Relaxed structures: Rh(111) on In2O3(0001) (corundum structure)

The metal film is strained to fit the substrate, and the learned potential PET-MAD placed it. DFT then relaxed the substrate's upper half and the film's two nearest planes, with the rest of the film rigid.

The interface (24 In, 36 O and 52 Rh atoms), relaxed in r2SCAN+rVV10:
112
Lattice="8.2459 4.7608 0 0 9.5216 0 0 0 27.8069" pbc="T T F"
In 2.747 1.589 5.5
In 5.496 6.35 5.5
In 8.244 11.11 5.5
O 0.769 1.693 5.641
O 3.828 3.248 5.644
O 0.897 4.583 5.643
O 6.395 4.583 5.643
O 3.518 6.454 5.641
O 1.079 8.009 5.644
O 6.577 8.009 5.644
O 3.646 9.344 5.643
O 6.266 11.215 5.641
In -0.001 0.001 6.588
In 2.748 4.762 6.588
In 5.497 9.523 6.588
In 0 3.174 7.047
In 5.497 3.174 7.047
In 2.749 7.935 7.047
O 1.918 3.316 8.079
O 4.413 4.763 8.082
O 1.915 6.201 8.082
O 7.412 6.201 8.082
O 4.667 8.077 8.079
O 1.664 9.524 8.082
O 7.161 9.524 8.082
O 4.664 10.962 8.082
O 7.415 12.838 8.079
In 2.749 1.587 8.978
In 0 6.348 8.978
In 5.497 6.348 8.978
In 2.737 4.771 9.623
In 5.511 9.527 9.622
In 8.241 14.267 9.623
O 1.053 1.577 10.544
O 3.588 3.059 10.546
O 0.812 4.889 10.484
O 0.855 7.781 10.485
O 3.604 9.647 10.546
O 6.575 11.133 10.489
O 6.332 4.946 10.579
O 3.862 6.326 10.575
O 6.29 7.774 10.578
In 5.521 3.193 11.534
In 2.749 7.906 11.531
In 8.217 7.947 11.529
In 2.748 1.586 11.989
In 0.002 6.349 11.979
In 5.488 6.348 12.07
O 1.881 6.462 12.846
O 7.415 9.423 12.849
O 7.204 12.679 12.848
O 1.604 3.059 12.909
O 2.034 9.382 12.911
O 4.595 11.366 12.921
O 4.804 4.697 13.194
O 7.268 6.587 13.183
O 4.396 7.785 13.177
In 2.727 4.686 13.378
In 0.064 9.545 13.379
In 5.452 9.578 13.367
Rh 5.029 4.898 15.43
Rh 6.968 6.758 15.387
Rh 4.374 7.498 15.392
Rh 0.594 3.825 15.617
Rh 1.853 8.219 15.618
Rh 5.657 11.863 15.615
Rh 1.238 1.27 15.692
Rh 3.129 3.063 15.693
Rh 3.74 10.049 15.686
Rh 8.193 11.144 15.693
Rh 2.471 5.7 15.756
Rh 6.341 9.292 15.772
Rh 7.532 13.673 15.766
Rh 0.151 2.351 17.812
Rh 4.605 3.463 17.813
Rh 2.072 4.19 17.841
Rh 6.484 5.298 17.797
Rh 3.992 6.026 17.789
Rh 5.869 7.82 17.803
Rh 3.345 8.571 17.811
Rh 0.79 9.316 17.844
Rh 5.237 10.403 17.844
Rh 2.7 1.62 17.882
Rh 1.427 6.769 17.869
Rh 7.794 9.673 17.87
Rh 7.124 12.228 17.869
Rh 1.643 2.72 20.007
Rh 6.083 3.819 20.007
Rh 3.546 4.551 20.007
Rh 1.008 5.284 20.007
Rh 7.986 5.65 20.007
Rh 5.448 6.382 20.007
Rh 2.911 7.115 20.007
Rh 0.374 7.847 20.007
Rh 7.351 8.213 20.007
Rh 4.814 8.946 20.007
Rh 2.277 9.678 20.007
Rh 6.717 10.777 20.007
Rh 4.18 11.509 20.007
Rh 1.22 1.255 22.194
Rh 3.123 3.086 22.194
Rh 0.585 3.819 22.194
Rh 5.026 4.917 22.194
Rh 2.488 5.65 22.194
Rh 6.928 6.748 22.194
Rh 4.391 7.481 22.194
Rh 1.854 8.213 22.194
Rh 6.294 9.312 22.194
Rh 3.757 10.044 22.194
Rh 8.197 11.143 22.194
Rh 5.66 11.876 22.194
Rh 7.563 13.707 22.194

The substrate's slab alone (24 In and 36 O atoms), relaxed in r2SCAN+rVV10:
60
Lattice="8.2459 4.7608 0 0 9.5216 0 0 0 27.8069" pbc="T T F"
In 2.747 1.589 5.5
In 5.496 6.35 5.5
In 8.244 11.11 5.5
O 0.769 1.693 5.641
O 3.828 3.248 5.644
O 0.897 4.583 5.643
O 6.395 4.583 5.643
O 3.518 6.454 5.641
O 1.079 8.009 5.644
O 6.577 8.009 5.644
O 3.646 9.344 5.643
O 6.266 11.215 5.641
In -0.001 0.001 6.588
In 2.748 4.762 6.588
In 5.497 9.523 6.588
In 0 3.174 7.047
In 5.497 3.174 7.047
In 2.749 7.935 7.047
O 1.918 3.316 8.079
O 4.413 4.763 8.082
O 1.915 6.201 8.082
O 7.412 6.201 8.082
O 4.667 8.077 8.079
O 1.664 9.524 8.082
O 7.161 9.524 8.082
O 4.664 10.962 8.082
O 7.415 12.838 8.079
In 2.749 1.587 8.978
In 0 6.348 8.978
In 5.497 6.348 8.978
In -0.001 -0.001 9.599
In 2.748 4.76 9.599
In 5.497 9.521 9.599
O 1.077 1.575 10.532
O 3.573 3.038 10.533
O 0.844 4.904 10.532
O 6.341 4.904 10.532
O 3.825 6.336 10.532
O 0.825 7.799 10.533
O 6.322 7.799 10.533
O 3.593 9.665 10.532
O 6.574 11.097 10.532
In 2.747 7.932 11.558
In 8.244 7.932 11.558
In 5.496 12.693 11.558
In 5.495 6.345 12.024
In 2.747 11.106 12.024
In 8.244 11.106 12.024
O 1.664 3.098 12.954
O 4.726 4.651 12.953
O 1.85 6.526 12.953
O 7.347 6.526 12.953
O 4.413 7.858 12.954
O 1.977 9.412 12.953
O 7.474 9.412 12.953
O 4.599 11.287 12.953
O 7.161 12.619 12.954
In 2.747 4.758 13.069
In 5.495 9.519 13.069
In 8.244 14.28 13.069

The strained film alone (52 Rh atoms), relaxed in r2SCAN+rVV10:
52
Lattice="8.2459 4.7608 0 0 9.5216 0 0 0 27.8069" pbc="T T F"
Rh 0.849 1.457 15.422
Rh 2.752 3.288 15.422
Rh 0.214 4.02 15.422
Rh 7.192 4.387 15.422
Rh 4.655 5.119 15.422
Rh 2.117 5.851 15.422
Rh 6.557 6.95 15.422
Rh 4.02 7.682 15.422
Rh 1.483 8.415 15.422
Rh 5.923 9.514 15.422
Rh 3.386 10.246 15.422
Rh 7.826 11.345 15.422
Rh 5.289 12.077 15.422
Rh 2.327 1.822 17.601
Rh 4.23 3.653 17.601
Rh 1.693 4.385 17.601
Rh 6.133 5.484 17.601
Rh 3.595 6.216 17.601
Rh 1.058 6.949 17.601
Rh 8.036 7.315 17.601
Rh 5.498 8.047 17.601
Rh 2.961 8.78 17.601
Rh 0.424 9.512 17.601
Rh 7.401 9.878 17.601
Rh 4.864 10.611 17.601
Rh 6.767 12.442 17.601
Rh 1.269 2.921 19.777
Rh 5.709 4.019 19.777
Rh 3.172 4.752 19.777
Rh 0.634 5.484 19.777
Rh 7.612 5.851 19.777
Rh 5.074 6.583 19.777
Rh 2.537 7.315 19.777
Rh 0 8.048 19.777
Rh 6.977 8.414 19.777
Rh 4.44 9.146 19.777
Rh 1.903 9.879 19.777
Rh 6.343 10.977 19.777
Rh 3.806 11.71 19.777
Rh 0.846 1.456 21.964
Rh 2.749 3.287 21.964
Rh 0.211 4.019 21.964
Rh 7.189 4.386 21.964
Rh 4.652 5.118 21.964
Rh 2.114 5.851 21.964
Rh 6.554 6.949 21.964
Rh 4.017 7.682 21.964
Rh 1.48 8.414 21.964
Rh 5.92 9.513 21.964
Rh 3.383 10.245 21.964
Rh 7.823 11.344 21.964
Rh 5.286 12.076 21.964
